Relaxed structures: amorphous Ni55Co34Au11

A learned potential made each cell by melting and quenching, and DFT then relaxed it at 0 K.

A cell of the glass, with its volume free (Au11Co33Ni54), relaxed in r2SCAN:
98
Lattice="10.4639 0 0 0 10.4639 0 0 0 10.4639" pbc="T T T"
Ni 2.639 0.301 0.103
Au 4.682 8.933 0.166
Co 0.929 1.907 0.333
Au 7.724 5.16 0.324
Ni 5.307 6.188 0.447
Co 2.838 6.86 0.684
Co 9.17 1.166 0.841
Co 6.244 1.742 0.813
Ni 3.746 2.543 0.781
Ni 0.633 7.864 0.789
Co 9.91 3.691 0.921
Ni 6.869 8.134 1.163
Ni 9.011 9.271 1.322
Ni 3.512 4.846 1.494
Co 0.617 10.327 1.636
Ni 5.778 3.934 1.695
Ni 4.62 0.448 1.824
Ni 0.846 5.566 1.792
Ni 2.716 9.184 1.8
Ni 9.121 6.857 1.904
Co 7.981 2.752 2.042
Co 7.207 0.115 2.125
Co 1.793 3.385 2.108
Ni 2.45 1.16 2.325
Ni 4.514 7.424 2.345
Ni 6.755 6.204 2.468
Ni 10.452 2.055 2.655
Co 9.07 4.695 2.901
Co 1.964 7.359 2.921
Co 10.362 8.51 3.128
Ni 6.097 1.948 3.224
Ni 3.894 3.159 3.233
Ni 9.285 0.197 3.34
Co 5.595 9.359 3.286
Co 4.792 5.359 3.402
Ni 7.867 8.628 3.382
Ni 2.424 5.228 3.62
Ni 6.96 4.248 3.898
Ni 1.458 10.14 3.878
Co 0.493 4.012 4.021
Co 0.099 6.343 3.98
Ni 3.443 8.789 4.05
Ni 8.24 6.537 4.24
Co 1.803 2.176 4.329
Co 5.85 7.254 4.447
Au 4.075 0.895 4.451
Au 8.776 2.448 4.625
Ni 7.219 0.047 4.74
Co 3.505 6.727 5.168
Ni 1.274 8.091 5.167
Co 9.456 9.263 5.229
Ni 2.865 3.895 5.544
Co 9.345 4.922 5.521
Ni 0.319 0.848 5.565
Ni 5.118 9.306 5.649
Au 6.258 2.231 5.805
Au 5.28 4.765 5.759
Ni 1.332 5.725 5.937
Co 7.403 8.363 5.897
Co 2.677 9.843 6.058
Ni 0.394 3.212 6.283
Ni 7.373 5.998 6.287
Co 9.697 7.175 6.287
Ni 2.423 1.806 6.594
Ni 5.291 7.286 6.851
Ni 4.511 0.809 7.103
Au 8.71 0.779 7.054
Ni 0.508 9.435 7.065
Co 3.432 5.599 7.287
Ni 2.367 7.745 7.263
Au 8.215 3.629 7.491
Co 6.473 9.856 7.469
Co 4.327 3.15 7.607
Co 10.41 5.263 7.751
Co 1.953 3.956 7.86
Ni 8.647 8.778 7.885
Ni 0.566 1.488 8.02
Ni 4.289 9.13 8.027
Ni 2.41 0.049 8.246
Ni 6.576 1.687 8.281
Co 8.442 6.358 8.301
Au 6.041 5.314 8.457
Ni 0.161 7.577 8.553
Co 6.533 7.905 8.934
Ni 1.881 6.144 9.04
Ni 4.118 7.016 9
Ni 2.734 2.209 9.132
Ni 10.229 3.371 9.079
Ni 4.719 0.864 9.504
Ni 3.736 4.667 9.558
Ni 2.25 8.549 9.57
Au 10.461 9.99 9.6
Ni 5.535 3.221 9.746
Ni 8.015 2.701 9.94
Au 7.397 10.241 9.891
Co 10.154 5.764 10.122
Co 8.744 7.725 10.104
Ni 1.615 4.178 10.362

A cell of the glass, with its volume free (Au11Co33Ni54), relaxed in r2SCAN:
98
Lattice="10.4589 0 0 0 10.4589 0 0 0 10.4589" pbc="T T T"
Ni 0.956 1.243 0.017
Co 7.153 6.731 0.337
Ni 5.6 8.514 0.328
Ni 7.143 4.326 0.378
Ni 1.113 7.843 0.377
Co 3.029 5.19 0.585
Co 2.449 9.999 0.605
Ni 3.515 7.524 0.824
Co 10.068 9.794 0.828
Au 8.849 1.87 0.863
Ni 1.589 3.356 0.964
Co 9.381 4.513 1.227
Co 5.236 5.589 1.197
Ni 9.481 6.851 1.217
Co 5.019 3.271 1.299
Ni 7.866 8.654 1.592
Au 6.259 0.949 1.929
Ni 3.443 1.494 1.974
Co 1.407 6.145 2.09
Ni 4.46 9.58 2.099
Ni 5.656 7.503 2.405
Co 7.518 5.892 2.454
Ni 2.391 8.655 2.547
Ni 3.229 4.024 2.636
Au 1.116 0.591 2.656
Co 0.103 8.426 2.672
Au 7.458 3.359 2.792
Ni 3.615 6.391 2.949
Au 0.253 3.233 3.104
Au 8.88 0.062 3.24
Co 9.98 5.725 3.344
Ni 4.967 2.611 3.565
Ni 5.474 5.03 3.62
Co 8.578 7.622 3.583
Ni 6.542 9.36 3.585
Co 4.277 0.365 4.074
Ni 2.617 2.29 4.166
Ni 1.964 4.893 4.413
Co 4.389 8.48 4.411
Ni 6.886 1.205 4.465
Ni 6.431 7.067 4.552
Au 1.903 7.43 4.64
Ni 8.053 5.303 4.761
Ni 2.132 10.009 4.82
Ni 8.759 2.633 4.883
Co 10.378 9.243 4.99
Ni 0.534 1.613 5.111
Ni 6.529 3.464 5.225
Ni 4.094 6.252 5.316
Ni 4.022 3.908 5.419
Ni 10.295 4.302 5.428
Ni 7.967 8.692 5.535
Co 5.886 10.018 5.724
Ni 4.979 1.803 5.819
Au 10.042 6.785 5.841
Ni 8.943 0.405 5.916
Ni 2.701 1.291 6.278
Co 6.054 5.454 6.301
Co 1.83 3.528 6.45
Co 3.721 9.619 6.537
Ni 5.873 7.885 6.666
Ni 1.884 5.872 6.792
Ni 0.745 0.141 6.939
Co 7.455 1.892 6.855
Co 8.177 4.311 6.9
Ni 9.845 2.56 7.009
Ni 1.555 8.43 7.043
Ni 7.958 6.702 7.076
Ni 3.692 7.421 7.328
Ni 9.547 8.863 7.386
Ni 4.011 5.117 7.538
Ni 7.363 9.802 7.543
Co 5.886 3.459 7.574
Ni 3.663 2.749 7.81
Ni 0.021 4.758 7.823
Au 5.379 0.907 8.064
Co 1.306 2.075 8.271
Ni 0.244 7.054 8.527
Ni 2.84 0.38 8.6
Co 6.676 5.337 8.636
Ni 5.053 9.013 8.557
Au 9.363 0.782 8.712
Co 7.038 7.798 8.81
Ni 8.118 3.203 8.952
Co 2.163 4.094 9.032
Ni 2.454 6.407 9.088
Ni 0.752 9.507 9.145
Co 2.916 8.62 9.261
Co 8.837 5.676 9.436
Ni 4.861 6.692 9.398
Ni 4.721 4.243 9.615
Co 10.319 3.326 9.711
Ni 9.105 8.256 9.761
Co 6.115 2.297 10.001
Au 7.28 10.239 10.095
Co 3.357 2.28 10.167
Co 0.626 5.45 10.35
Co 4.557 0.252 10.438

A cell of the glass, with its volume free (Au11Co35Ni56), relaxed in r2SCAN:
102
Lattice="10.5859 0 0 0 10.5859 0 0 0 10.5859" pbc="T T T"
Co 5.83 10.098 0.004
Ni 3.731 9.132 0.057
Ni 4.696 6.916 0.185
Ni 4.596 4.369 0.426
Co 1.527 9.797 0.424
Ni 6.556 3.158 0.598
Ni 8.856 7.396 0.668
Au 7.904 1.06 0.873
Au 2.412 5.49 0.861
Ni 2.922 2.8 1.066
Ni 0.717 7.546 1.162
Co 0.92 1.463 1.334
Co 8.132 4.977 1.315
Ni 3.398 0.501 1.395
Co 9.71 3.116 1.389
Co 7.259 9.093 1.529
Au 9.805 9.687 1.573
Co 6.673 6.823 1.67
Ni 2.645 8.414 2.133
Co 5.018 8.724 2.123
Co 1.121 3.729 2.298
Co 6.006 4.699 2.313
Ni 5.747 0.372 2.359
Ni 4.971 2.567 2.418
Ni 10.135 5.795 2.403
Co 4.278 6.5 2.424
Ni 9.462 1.292 2.844
Ni 7.582 2.845 2.761
Ni 1.342 10.374 2.875
Ni 3.491 4.368 2.965
Ni 8.663 7.708 3.046
Ni 1.866 6.374 3.269
Ni 2.795 1.958 3.381
Co 3.61 10.189 3.446
Ni 0.361 8.212 3.481
Ni 7.929 5.553 3.612
Ni 9.679 3.786 3.663
Co 6.394 7.63 3.893
Au 7.763 10.111 3.902
Co 0.611 1.911 4.133
Ni 3.744 7.9 4.22
Co 5.279 5.638 4.317
Ni 6.108 1.538 4.437
Co 1.595 4.216 4.464
Co 6.59 3.817 4.586
Ni 10.177 10.285 4.586
Co 10.254 6.015 4.684
Ni 5.423 9.637 4.661
Ni 8.585 1.989 4.997
Ni 4.267 3.386 4.982
Ni 1.858 10.575 5.139
Ni 3.177 5.766 5.237
Ni 4.022 0.987 5.314
Ni 9.19 8.175 5.32
Ni 1.514 7.59 5.405
Co 8.503 4.31 5.723
Co 2.231 2.388 5.799
Ni 7.12 6.221 5.762
Co 0.007 3.502 5.946
Ni 4.931 7.133 6.223
Ni 6.935 8.539 6.161
Co 0.153 1.236 6.387
Co 1.052 5.506 6.521
Au 3.588 9.266 6.491
Ni 5.841 0.313 6.626
Ni 6.684 2.649 6.607
Ni 5.352 4.773 6.692
Au 8.432 0.023 6.778
Co 9.232 6.32 6.78
Co 3.034 4.244 7.017
Au 0.379 9.256 7.016
Ni 2.396 0.779 7.445
Ni 4.37 2.228 7.355
Co 9.007 2.527 7.376
Ni 2.75 6.948 7.438
Ni 7.542 4.686 7.784
Co 8.639 8.285 7.941
Ni 1.202 2.798 7.964
Ni 6.431 6.804 8.005
Ni 10.099 4.576 8.089
Ni 0.357 6.972 8.291
Co 6.437 9.334 8.305
Co 4.379 0.074 8.717
Co 4.489 8.087 8.673
Au 6.861 1.312 8.838
Co 1.836 5.123 8.801
Co 4.253 5.608 8.825
Ni 2.229 9.411 8.768
Ni 5.633 3.605 8.879
Co 8.547 6.377 9.128
Au 10.493 0.741 9.169
Ni 3.276 3.29 9.244
Au 8.579 3.367 9.738
Ni 2.416 1.132 9.838
Ni 2.297 7.351 9.796
Ni 10.457 8.651 9.766
Ni 8.298 9.722 9.84
Ni 6.588 5.434 10.099
Co 6.783 7.86 10.101
Co 0.967 3.161 10.252
Ni 4.784 1.762 10.483
Au 10.42 5.444 10.513
